Relaxed structures from a DFT study of an O vacancy near the interface of orthorhombic Hf0.5Zr0.5O2(100) on amorphous SiO2

They can include metastable forms and reference structures, such as a clean host or a free molecule. Learned potentials proposed many of the starting structures, and made any amorphous part.

A reaction's end (H2Hf25O174Si37Zr25), relaxed in r2SCAN:
263
Lattice="11.3069 0 0 0.0483 11.343 0 0 0 25.8547" pbc="T T T"
O 11.181 10.272 0.022
O 6.733 1.064 0.117
O 2.87 6.009 0.148
O 9.306 1.867 0.245
O 4.935 7.655 0.232
O 0.342 6.783 0.301
O 7.258 8.844 0.26
O 4.89 4.13 0.372
O 2.439 10.925 0.361
Zr 9.106 4.116 0.926
Hf 1.089 4.977 0.942
Zr 2.413 1.841 0.953
Hf 3.551 9.315 1.072
Zr 11.289 8.608 1.184
Hf 5.909 2.779 1.326
Zr 4.638 5.838 1.294
Zr 6.831 10.707 1.262
Hf 10.457 0.613 1.425
Hf 8.227 7.399 1.398
O 8.793 10.739 1.728
O 4.253 1.6 1.759
O 10.909 3.684 1.805
O 6.588 6.205 1.847
O 1.856 8.447 1.871
O 0.93 1.091 2.444
O 7.677 3.326 2.399
O 2.018 3.415 2.428
O 5.319 10.086 2.394
O 8.889 5.611 2.574
O 9.909 7.929 2.555
O 6.483 1.028 2.719
O 3.189 5.589 2.652
O 4.151 7.923 2.664
O 11.03 10.239 2.679
O 0.689 6.125 2.924
O 5.277 4.041 2.975
O 7.484 8.669 2.969
O 3.007 10.729 3.003
O 9.774 1.628 3.088
Zr 4.598 0.517 3.612
Zr 0.251 2.86 3.61
Zr 7.051 5.125 3.642
Zr 2.412 7.333 3.623
Zr 9.263 9.7 3.722
Hf 7.941 1.823 4.007
Hf 3.422 4.086 4.013
Hf 10.297 6.306 4.013
Hf 5.647 8.594 3.961
Hf 1.254 10.887 3.972
O 3.483 1.996 4.431
O 10.321 4.246 4.503
O 5.812 6.534 4.461
O 1.238 8.8 4.495
O 8.086 11.111 4.511
O 0.497 1.287 5.007
O 7.286 3.566 5.045
O 5.057 10.343 5.018
O 2.744 5.821 5.123
O 9.563 8.1 5.059
O 1.669 3.565 5.226
O 8.462 5.84 5.222
O 6.168 1.306 5.311
O 3.937 8.087 5.268
O 10.712 10.387 5.272
O 9.156 2.027 5.744
O 4.678 4.263 5.703
O 0.178 6.531 5.713
O 6.957 8.818 5.672
O 2.473 11.091 5.697
Zr 2.295 1.809 6.279
Zr 9.097 4.095 6.302
Zr 4.562 6.354 6.291
Zr 0.063 8.642 6.283
Zr 6.842 10.9 6.284
Hf 10.351 0.64 6.603
Hf 8.119 7.441 6.605
Hf 3.639 9.688 6.613
Hf 5.852 2.889 6.654
Hf 1.353 5.145 6.663
O 6.421 6.251 7.111
O 1.911 8.576 7.138
O 4.13 1.752 7.161
O 10.94 3.986 7.158
O 8.669 10.837 7.163
O 0.808 1.143 7.567
O 5.392 10.24 7.646
O 7.615 3.445 7.719
O 3.131 5.673 7.704
O 9.886 7.971 7.658
O 11.02 10.239 7.85
O 1.984 3.406 7.943
O 8.774 5.704 7.858
O 4.255 7.993 7.88
O 6.514 1.172 7.954
O 0.736 6.28 8.348
O 7.504 8.575 8.341
O 9.757 1.754 8.409
O 5.228 3.977 8.41
O 3.047 10.843 8.362
Zr 4.735 0.661 8.947
Zr 6.92 5.239 8.921
Zr 2.481 7.452 8.907
Zr 9.208 9.78 8.915
Zr 0.172 2.89 8.953
Hf 10.201 6.456 9.203
Hf 1.21 10.847 9.161
Hf 7.924 1.926 9.342
Hf 5.686 8.711 9.294
Hf 3.41 4.077 9.355
O 5.667 6.621 9.697
O 1.166 8.786 9.666
O 10.311 4.378 9.84
O 8.181 11.264 9.938
O 3.566 2.014 9.972
O 0.733 1.265 10.059
O 5.139 10.479 10.238
O 2.704 5.854 10.276
O 9.589 8.198 10.262
O 7.286 3.714 10.424
O 8.398 6 10.415
O 10.681 10.48 10.433
O 6.162 1.484 10.631
O 3.866 8.237 10.58
O 1.618 3.571 10.657
O 11.299 6.566 11.043
O 6.967 8.929 10.971
O 9.17 2.195 11.075
O 4.652 4.333 11.052
O 2.267 10.842 11.117
Zr 2.225 1.586 11.52
Zr 9.029 4.284 11.48
Zr 4.416 6.436 11.479
Zr 0.114 8.715 11.471
Zr 6.695 10.961 11.66
Hf 9.935 0.447 11.841
Hf 1.18 5.247 11.903
Hf 8.216 7.574 11.863
Hf 5.868 3.056 12.098
O 6.361 6.374 12.182
O 1.802 8.275 12.333
Hf 3.318 9.556 12.361
O 10.84 3.97 12.545
O 0.429 1.369 12.55
O 8.404 10.99 12.604
O 2.958 5.807 12.866
O 9.89 8.168 12.917
O 3.46 0.898 12.995
O 8.756 5.795 13.004
O 10.969 10.325 13.024
O 6.075 1.274 13.14
O 5.185 10.362 13.124
O 4.592 7.738 13.235
O 1.75 3.229 13.339
O 7.415 3.787 13.271
Si 0.05 2.688 13.394
O 4.418 3.367 13.527
Si 6.086 7.234 13.601
O 7.287 8.264 13.576
O 9.858 1.923 13.738
Si 4.808 0.483 13.804
O 0.747 5.867 13.824
Si 10.328 9.253 14.059
H 9.101 2.289 14.209
Si 7.785 5.15 14.153
O 2.692 9.85 14.257
Si 3.061 3.466 14.372
Si 2.234 6.105 14.363
O 6.471 6.011 14.65
O 0.282 8.707 14.901
H 0.339 2.655 15.02
O 9.18 9.6 15.146
O 2.836 4.842 15.193
Si 1.86 8.903 15.246
O 2.507 7.411 15.258
O 4.788 0.659 15.432
O 2.86 2.316 15.509
O 8.692 4.939 15.486
O 0.392 0.262 15.988
Si 11.267 1.773 16.233
Si 4.125 1.821 16.38
O 9.67 1.85 16.441
O 9.487 7.331 16.446
O 5.112 3.119 16.556
Si 9.179 8.922 16.625
Si 9.415 5.742 16.712
O 1.758 9.521 16.778
O 10.835 4.992 16.994
Si 0.509 10.46 17.188
O 0.708 2.687 17.317
O 7.556 3.006 17.367
O 7.752 9.133 17.403
O 10.406 9.666 17.412
Si 8.845 2.184 17.815
Si 6.089 3.524 17.781
O 3.681 1.398 17.891
Si 11.177 3.851 18.105
O 8.684 5.523 18.125
O 6.152 5.099 18.178
O 0.652 0.062 18.5
O 8.42 0.822 18.548
O 9.861 3.086 18.702
Si 7.086 8.901 18.887
Si 7.385 5.786 19.021
O 5.616 2.672 19.071
O 5.481 9.036 19.198
O 0.749 4.387 19.31
O 7.355 7.366 19.274
Si 4.269 1.821 19.361
O 1.374 6.922 19.695
O 7.808 9.969 19.867
Si 8.52 0.042 19.966
O 0.67 9.395 19.98
Si 0.332 10.955 20.016
O 4.676 0.484 20.144
O 3.337 2.663 20.405
Si 1.23 5.465 20.382
O 10.093 11.139 20.35
O 7.527 5.075 20.456
O 3.142 8.747 20.497
Si 1.605 8.258 20.584
Si 4.749 8.787 20.646
O 2.68 5.101 20.952
O 1.091 0.45 21.111
O 7.919 0.985 21.109
O 5.132 4.361 21.198
Si 3.622 3.906 21.446
O 5.254 7.427 21.364
O 0.212 5.553 21.64
Si 4.72 0.143 21.733
Si 6.624 4.627 21.72
O 5.167 9.931 21.721
O 1.032 7.991 22.081
O 7.265 3.274 22.294
O 3.306 0.363 22.422
Si 7.261 1.674 22.389
O 5.766 1.083 22.524
Si 1.738 0.65 22.568
Si 0.452 6.652 22.82
O 6.526 5.761 22.87
Si 5.492 7.011 22.918
O 3.435 3.673 23.043
O 1.451 2.142 23.128
O 8.116 1.361 23.735
O 4.101 6.679 23.652
O 10.398 6.778 23.67
O 1.215 10.933 23.661
O 1.627 6.242 23.83
O 6.191 8.214 23.765
Si 2.545 2.858 24.136
Si 2.833 6.957 24.663
O 3.33 1.734 24.969
Si 7.935 1.89 25.238
O 2.664 8.487 25.152
Si 10.189 6.447 25.263
Si 5.876 8.68 25.264
Si 1.131 11.105 25.253
O 1.881 3.591 25.475
O 10.686 4.8 25.505
O 7.448 3.396 25.591
O 5.203 10.109 25.626
O 0.589 1.233 25.768
O 8.638 5.901 25.807
O 9.68 7.99 25.852

A reaction's end (H2Hf25O174Si37Zr25), relaxed in r2SCAN:
263
Lattice="11.3069 0 0 0.0483 11.343 0 0 0 25.8547" pbc="T T T"
O 11.178 10.271 0.031
O 6.739 1.05 0.117
O 9.311 1.857 0.244
O 2.87 5.997 0.176
O 4.933 7.643 0.231
O 0.335 6.773 0.312
O 7.257 8.836 0.251
O 4.898 4.123 0.374
O 2.443 10.912 0.371
Zr 9.104 4.107 0.925
Hf 1.084 4.964 0.941
Zr 2.417 1.84 0.959
Hf 3.55 9.291 1.058
Zr 11.287 8.604 1.186
Hf 5.916 2.77 1.327
Zr 4.644 5.826 1.305
Zr 6.83 10.694 1.265
Hf 10.458 0.613 1.434
Hf 8.228 7.396 1.396
O 8.793 10.739 1.732
O 4.254 1.6 1.767
O 10.907 3.673 1.809
O 6.592 6.204 1.848
O 1.853 8.444 1.874
O 7.68 3.321 2.399
O 2.021 3.418 2.43
O 5.311 10.089 2.395
O 0.931 1.094 2.459
O 8.892 5.608 2.572
O 9.906 7.929 2.555
O 6.484 1.025 2.724
O 3.204 5.592 2.674
O 4.15 7.925 2.659
O 11.031 10.239 2.683
O 0.692 6.119 2.926
O 5.281 4.038 2.976
O 7.479 8.679 2.958
O 3.004 10.736 3.027
O 9.774 1.623 3.099
Zr 4.594 0.519 3.616
Zr 0.253 2.863 3.617
Zr 7.053 5.124 3.643
Zr 2.414 7.335 3.624
Zr 9.261 9.704 3.723
Hf 7.941 1.821 4.014
Hf 3.427 4.087 4.025
Hf 10.299 6.305 4.012
Hf 5.644 8.601 3.959
Hf 1.25 10.893 3.984
O 3.487 1.996 4.45
O 10.318 4.245 4.502
O 5.815 6.54 4.457
O 1.232 8.805 4.493
O 8.081 11.111 4.519
O 0.495 1.297 5.031
O 7.287 3.566 5.047
O 5.055 10.351 5.027
O 2.744 5.827 5.131
O 9.56 8.102 5.055
O 1.672 3.569 5.23
O 8.462 5.841 5.218
O 6.169 1.308 5.328
O 3.935 8.098 5.261
O 10.704 10.396 5.274
O 4.682 4.266 5.709
O 0.177 6.534 5.711
O 6.951 8.825 5.67
O 2.462 11.099 5.719
O 9.155 2.027 5.754
Zr 2.292 1.819 6.294
Zr 9.094 4.098 6.302
Zr 4.564 6.365 6.289
Zr 0.062 8.646 6.277
Zr 6.842 10.905 6.295
Hf 10.356 0.649 6.618
Hf 8.111 7.441 6.597
Hf 3.643 9.7 6.615
Hf 5.851 2.894 6.667
Hf 1.359 5.154 6.665
O 10.942 3.99 7.148
O 6.415 6.248 7.107
O 1.919 8.574 7.12
O 4.122 1.763 7.194
O 8.669 10.855 7.177
O 0.814 1.152 7.608
O 9.88 7.974 7.649
O 7.616 3.453 7.718
O 3.141 5.678 7.706
O 5.388 10.261 7.661
O 11.027 10.239 7.837
O 1.98 3.416 7.948
O 8.753 5.72 7.853
O 4.271 8.007 7.866
O 6.519 1.178 7.982
O 0.737 6.284 8.342
O 7.5 8.594 8.324
O 9.759 1.769 8.426
O 5.23 3.964 8.426
O 3.047 10.844 8.386
Zr 6.922 5.246 8.933
Zr 2.493 7.478 8.886
Zr 9.208 9.761 8.897
Zr 4.729 0.679 8.98
Zr 0.149 2.93 8.962
Hf 10.193 6.442 9.195
Hf 1.203 10.872 9.164
Hf 5.688 8.743 9.298
Hf 7.922 1.96 9.356
Hf 3.406 4.081 9.363
O 1.191 8.808 9.646
O 5.69 6.655 9.689
O 10.24 4.38 9.776
O 8.28 11.303 9.998
O 0.632 1.276 10.13
O 3.541 1.992 10.073
O 2.725 5.885 10.262
O 9.582 8.186 10.253
O 5.15 10.502 10.261
O 7.275 3.727 10.411
O 10.696 10.423 10.38
O 8.4 5.997 10.452
O 6.182 1.482 10.623
O 1.656 3.593 10.64
O 3.873 8.273 10.55
O 4.66 4.389 11.036
O 11.333 6.607 10.992
O 7.018 8.981 10.951
O 9.128 2.229 11.149
O 2.181 10.864 11.142
Zr 0.133 8.71 11.45
Zr 4.433 6.492 11.463
Zr 2.12 1.591 11.572
Zr 9.003 4.293 11.551
Hf 9.93 0.425 11.695
Zr 6.719 10.984 11.692
Hf 1.254 5.33 11.835
Hf 8.227 7.591 11.866
Hf 5.814 3.066 12.066
O 10.958 4.083 12.245
O 6.364 6.479 12.171
O 1.823 8.273 12.322
Hf 3.304 9.602 12.407
O 0.163 1.505 12.639
O 8.424 11.139 12.651
O 3.028 5.817 12.875
O 9.907 8.174 12.913
O 3.369 0.796 13.018
O 10.958 10.34 12.982
O 6.007 1.296 13.121
O 8.731 5.81 13.066
O 5.196 10.373 13.13
O 7.239 3.897 13.241
O 4.578 7.83 13.2
Si 11.298 2.942 13.358
O 1.683 3.251 13.39
O 4.308 3.296 13.462
Si 6.073 7.342 13.586
O 7.29 8.355 13.559
Si 4.769 0.485 13.801
O 0.785 5.857 13.782
O 9.81 3.077 14.02
Si 10.355 9.266 14.051
Si 7.69 5.195 14.175
Si 2.265 6.088 14.349
O 2.703 9.832 14.309
Si 3.023 3.444 14.395
O 6.398 6.117 14.637
H 9.481 2.586 14.787
H 0.434 2.215 14.944
O 0.31 8.704 14.879
O 2.838 4.827 15.201
O 9.226 9.584 15.172
O 2.534 7.379 15.257
Si 1.876 8.861 15.28
O 4.78 0.646 15.428
O 2.858 2.298 15.533
O 8.494 4.968 15.568
O 0.428 0.1 16.075
Si 0.048 1.637 16.237
O 9.723 1.728 16.398
Si 4.135 1.804 16.388
O 9.498 7.277 16.435
O 5.124 3.1 16.552
Si 9.198 8.865 16.636
Si 9.38 5.693 16.72
O 1.773 9.376 16.846
O 10.781 4.87 16.902
O 0.724 2.607 17.328
O 7.578 2.907 17.306
Si 0.534 10.324 17.271
O 7.765 9.078 17.408
O 10.42 9.551 17.479
Si 8.864 2.079 17.757
Si 6.138 3.471 17.761
O 3.708 1.367 17.897
Si 11.157 3.778 18.059
O 6.232 5.042 18.162
O 8.763 5.501 18.196
O 8.419 0.735 18.514
O 0.746 11.288 18.563
O 9.855 2.991 18.657
Si 7.094 8.856 18.892
Si 7.427 5.743 19.046
O 5.657 2.634 19.06
O 5.487 8.997 19.194
O 0.681 4.383 19.267
O 7.354 7.322 19.29
Si 4.306 1.79 19.362
O 1.342 6.894 19.701
O 7.81 9.924 19.878
Si 8.506 0.007 19.961
O 0.603 9.338 20.115
Si 0.317 10.907 20.078
O 4.712 0.458 20.152
O 3.363 2.625 20.397
Si 1.191 5.424 20.362
O 10.078 11.143 20.369
O 7.539 5.038 20.485
O 3.129 8.72 20.452
Si 1.605 8.208 20.612
Si 4.736 8.75 20.632
O 2.644 5.042 20.916
O 1.074 0.436 21.143
O 7.89 0.974 21.081
O 5.117 4.366 21.173
Si 3.616 3.882 21.429
O 5.225 7.39 21.363
O 0.2 5.503 21.646
Si 4.722 0.104 21.739
Si 6.604 4.6 21.727
O 5.138 9.886 21.719
O 1.124 7.9 22.129
O 7.213 3.237 22.307
O 3.307 0.349 22.418
Si 7.253 1.637 22.389
Si 1.743 0.638 22.587
O 5.777 1.011 22.555
Si 0.471 6.582 22.838
O 6.504 5.733 22.879
Si 5.472 6.986 22.919
O 3.442 3.655 23.03
O 1.457 2.13 23.143
O 8.128 1.344 23.729
O 4.083 6.654 23.657
O 10.411 6.755 23.672
O 1.226 10.918 23.678
O 6.177 8.191 23.759
O 1.619 6.149 23.874
Si 2.557 2.85 24.138
Si 2.821 6.921 24.674
O 3.342 1.729 24.977
Si 7.941 1.875 25.233
O 2.647 8.455 25.152
Si 10.189 6.438 25.266
Si 5.874 8.665 25.258
Si 1.134 11.098 25.267
O 1.89 3.582 25.478
O 10.685 4.788 25.508
O 7.453 3.382 25.587
O 5.198 10.093 25.621
O 0.597 1.228 25.78
O 8.639 5.894 25.808
O 9.681 7.985 25.847

A reaction's end (H2Hf25O174Si37Zr25), relaxed in r2SCAN:
263
Lattice="11.3069 0 0 0.0483 11.343 0 0 0 25.8547" pbc="T T T"
O 11.19 10.261 0.019
O 6.736 1.054 0.118
O 2.87 6.006 0.117
O 4.936 7.658 0.237
O 9.305 1.857 0.256
O 0.353 6.772 0.283
O 7.259 8.84 0.274
O 4.881 4.117 0.387
O 2.443 10.924 0.373
Zr 9.109 4.103 0.934
Zr 2.412 1.833 0.957
Hf 1.096 4.973 0.952
Hf 3.547 9.305 1.079
Zr 11.286 8.591 1.175
Hf 5.907 2.766 1.334
Zr 4.627 5.837 1.284
Zr 6.826 10.704 1.273
Hf 10.456 0.596 1.431
Hf 8.225 7.379 1.392
O 8.791 10.725 1.733
O 4.248 1.585 1.774
O 10.911 3.675 1.82
O 6.582 6.183 1.846
O 1.851 8.431 1.874
O 7.673 3.309 2.411
O 2.013 3.392 2.447
O 5.317 10.072 2.41
O 0.923 1.074 2.463
O 9.904 7.912 2.547
O 3.17 5.567 2.634
O 8.883 5.593 2.58
O 6.477 1.017 2.724
O 4.147 7.901 2.667
O 11.026 10.219 2.682
O 0.678 6.114 2.927
O 5.269 4.018 2.993
O 7.48 8.639 2.979
O 2.999 10.707 3.025
O 9.77 1.61 3.099
Zr 4.591 0.501 3.624
Zr 0.244 2.839 3.62
Zr 7.042 5.104 3.646
Zr 2.407 7.316 3.626
Zr 9.255 9.679 3.723
Hf 7.934 1.801 4.016
Hf 3.412 4.065 4.014
Hf 10.287 6.287 4.018
Hf 5.641 8.574 3.968
Hf 1.242 10.867 3.985
O 3.466 1.971 4.449
O 10.314 4.223 4.519
O 5.801 6.509 4.469
O 1.229 8.777 4.502
O 8.066 11.085 4.508
O 0.483 1.268 5.042
O 5.042 10.321 5.03
O 7.277 3.542 5.059
O 2.734 5.797 5.119
O 9.555 8.075 5.059
O 1.657 3.543 5.243
O 8.453 5.813 5.229
O 6.151 1.284 5.313
O 3.927 8.063 5.274
O 10.702 10.367 5.278
O 4.66 4.236 5.717
O 0.164 6.503 5.725
O 6.943 8.791 5.683
O 2.448 11.065 5.724
O 9.142 1.995 5.763
Zr 2.278 1.787 6.296
Zr 9.086 4.067 6.31
Zr 4.551 6.325 6.295
Zr 0.051 8.617 6.29
Zr 6.826 10.878 6.291
Hf 10.344 0.613 6.624
Hf 8.104 7.411 6.606
Hf 3.617 9.656 6.624
Hf 5.837 2.861 6.664
Hf 1.336 5.117 6.673
O 6.412 6.211 7.122
O 1.897 8.524 7.142
O 8.668 10.796 7.142
O 4.107 1.724 7.175
O 10.92 3.953 7.187
O 0.802 1.12 7.636
O 7.602 3.417 7.741
O 3.115 5.638 7.707
O 9.872 7.939 7.661
O 5.371 10.213 7.652
O 6.484 1.156 7.949
O 8.767 5.668 7.87
O 4.239 7.954 7.883
O 11.019 10.212 7.859
O 1.958 3.382 7.962
O 7.487 8.53 8.342
O 9.733 1.721 8.439
O 5.216 3.934 8.436
O 0.72 6.247 8.369
O 3.018 10.794 8.39
Zr 6.922 5.203 8.939
Zr 2.467 7.412 8.915
Zr 9.183 9.745 8.909
Zr 4.705 0.628 8.963
Zr 0.16 2.853 8.983
Hf 10.181 6.417 9.216
Hf 1.181 10.836 9.198
Hf 7.891 1.893 9.348
Hf 5.669 8.67 9.287
Hf 3.396 4.029 9.364
O 5.649 6.569 9.699
O 1.172 8.773 9.682
O 8.073 11.216 9.825
O 10.311 4.329 9.884
O 3.469 1.955 9.954
O 0.586 1.214 10.191
O 5.12 10.433 10.239
O 2.689 5.802 10.287
O 9.578 8.155 10.262
O 8.4 5.959 10.434
O 10.648 10.422 10.42
O 7.286 3.694 10.475
O 6.112 1.462 10.628
O 3.849 8.181 10.579
O 1.576 3.531 10.691
O 6.92 8.859 10.965
O 9.119 2.142 11.139
O 4.618 4.258 11.074
O 11.278 6.516 11.074
O 2.27 10.853 11.179
Zr 9.064 4.244 11.533
Zr 4.418 6.381 11.478
Zr 0.095 8.671 11.473
Zr 2.185 1.584 11.573
Zr 6.711 10.912 11.619
Hf 10.042 0.451 11.83
Hf 1.173 5.216 11.95
Hf 8.211 7.553 11.867
Hf 5.904 3.044 12.114
O 6.356 6.315 12.189
O 1.783 8.24 12.337
Hf 3.327 9.488 12.341
O 8.489 10.781 12.38
O 0.392 1.45 12.745
O 10.819 3.879 12.721
O 2.942 5.836 12.87
O 9.882 8.165 12.929
O 3.587 1.12 12.962
O 8.762 5.788 13.007
O 11.014 10.318 13.012
O 5.144 10.4 13.092
O 6.201 1.248 13.158
O 4.604 7.714 13.23
O 7.514 3.733 13.319
O 1.911 3.32 13.363
O 4.611 3.513 13.625
Si 6.089 7.181 13.606
O 7.276 8.23 13.579
H 8.464 2.092 13.731
Si 0.304 2.79 13.671
Si 4.863 0.528 13.786
O 9.237 1.497 13.794
O 0.763 5.854 13.872
Si 10.323 9.271 14.045
Si 7.835 5.134 14.189
O 2.662 9.899 14.196
Si 3.224 3.582 14.415
Si 2.248 6.17 14.385
H 9.011 0.873 14.499
O 6.489 5.967 14.654
O 0.257 8.724 14.906
O 9.168 9.71 15.1
O 2.936 4.954 15.222
Si 1.83 8.992 15.231
O 2.493 7.501 15.254
O 4.839 0.687 15.417
O 2.979 2.405 15.503
O 8.748 5.028 15.522
O 0.362 0.436 15.914
Si 11.252 2.01 15.899
O 9.671 1.978 16.349
Si 4.21 1.859 16.385
O 9.454 7.467 16.448
O 5.219 3.135 16.575
Si 9.166 9.062 16.608
Si 9.444 5.878 16.735
O 1.724 9.691 16.718
O 0.73 2.903 17.008
O 10.902 5.229 17.018
Si 0.486 10.667 17.12
O 7.634 3.096 17.45
O 7.732 9.265 17.379
O 10.389 9.842 17.355
Si 8.962 2.277 17.779
Si 6.153 3.574 17.824
O 3.737 1.441 17.887
Si 11.293 3.971 17.979
O 8.71 5.619 18.139
O 6.176 5.157 18.204
O 0.653 0.195 18.48
O 8.567 0.911 18.533
O 10.01 3.185 18.618
Si 7.088 9 18.872
Si 7.407 5.875 19.028
O 5.652 2.717 19.101
O 0.912 4.42 19.2
O 7.374 7.463 19.244
O 5.485 9.104 19.206
Si 4.303 1.863 19.368
O 1.44 6.96 19.664
O 7.814 10.078 19.835
Si 8.589 0.118 19.945
O 0.743 9.45 19.89
Si 0.376 11.004 19.979
O 4.687 0.514 20.14
Si 1.297 5.489 20.326
O 3.367 2.698 20.414
O 10.14 11.14 20.367
O 7.544 5.178 20.472
Si 1.619 8.3 20.556
O 3.163 8.785 20.552
Si 4.772 8.836 20.661
O 2.727 5.142 20.962
O 1.145 0.456 21.104
O 7.99 1.067 21.088
O 5.168 4.381 21.232
O 5.292 7.47 21.363
Si 3.652 3.937 21.461
O 0.244 5.566 21.566
Si 4.754 0.188 21.731
Si 6.661 4.679 21.73
O 5.207 9.977 21.733
O 0.969 8.027 22.025
O 7.332 3.334 22.291
O 3.348 0.402 22.443
Si 7.309 1.732 22.368
O 5.809 1.148 22.486
Si 1.771 0.659 22.569
Si 0.446 6.661 22.762
O 6.547 5.803 22.892
Si 5.508 7.047 22.917
O 1.466 2.145 23.139
O 3.442 3.692 23.056
O 4.113 6.711 23.642
O 10.402 6.734 23.644
O 8.13 1.389 23.731
O 1.248 10.938 23.662
O 1.635 6.285 23.775
O 6.197 8.249 23.773
Si 2.557 2.865 24.144
Si 2.832 6.971 24.64
O 3.343 1.744 24.984
Si 7.936 1.887 25.241
Si 10.197 6.427 25.246
O 2.665 8.493 25.157
Si 5.878 8.688 25.275
Si 1.14 11.099 25.253
O 1.883 3.588 25.488
O 10.692 4.784 25.515
O 7.445 3.389 25.608
O 5.204 10.113 25.648
O 0.591 1.223 25.778
O 8.645 5.882 25.805
O 9.683 7.97 25.837
